Crystal record: Ca2Pd3Ag (R-3m)

The starting structure is a guess, made by putting other elements into another crystal's structure, and relaxing or resizing it with learned potentials.

Structure relaxed by r2SCAN in our DFT code. Relaxed separately: the hybrid HSE06 (our DFT code).

Computing times, on virtual CPUs of a shared AMD EPYC server
Method | k-points | One run
r2SCAN (our DFT code) | 9×9×9 | 48 s on 1 CPU
rMS-RPBEl (VASP) | 9×9×9 | not given
r2SCAN+SOC (our DFT code) | 9×9×9 | 59 s on 2 CPUs
HSE06 (our DFT code) | 7×7×7 | 37 s on 6 CPUs
One run is the wall time to compute the 6-atom cell from scratch, at fixed geometry with those k-points, plus any analysis of its bands, orbitals and charges, which differs between methods.

The plasma energy is the unscreened one, from the bands' slopes on the Fermi surface, which was sampled on a fine grid of its own, and not on the k-mesh. It is not the plasmon's energy, which is shifted by transitions between bands. Among metals that have been measured, Drude fits to optical data mostly come within 10% of such values for simple and noble metals. They are up to about 40% lower for transition metals and their compounds, and lower still for strongly correlated ones. The mean over directions is a root mean square. The resistivity is only the part that phonons cause in a perfect, ordered crystal, by the Boltzmann equation with harmonic phonons and no thermal expansion. In tests, half of 74 compounds measured 1.1 to 2 times r2SCAN's value, or 1.2 to 2.1 times PBEsol's, in part from their defects. A quarter measured more, carbides often several times as much, and a few about a third less than was computed. The mean over directions is the inverse of the mean conductivity, and is near a polycrystal's value. HSE06 tends to make a metal's bands too wide and its moments too large, so a GGA is often nearer to measurement.

The crystal is trigonal (R-3m). Its primitive cell in POSCAR format:
Ca2Pd3Ag
1.0
2.764 1.5958 4.4068
-2.764 1.5958 4.4068
0 -3.1916 4.4068
Ca Pd Ag
2 3 1
Direct
0.3759 0.3759 0.3759
0.6241 0.6241 0.6241
0 0 0.5
0.5 0 0
0 0.5 0
0 0 0

At 0 K, r2SCAN finds no imaginary vibration in a supercell of 48 atoms.

Property | Method and value
Formation energy (eV/atom) | r2SCAN gives −0.623, HSE06 gives −0.685
Volume per atom (Å³) | r2SCAN gives 19.44, HSE06 gives 19.84
Resistivity from phonons at 300 K (mean over directions), in μΩ cm | r2SCAN gives 10.2
Drude plasma energy (mean over directions), in eV | r2SCAN gives 4.46

It has no band gap in r2SCAN. It has none in HSE06 either.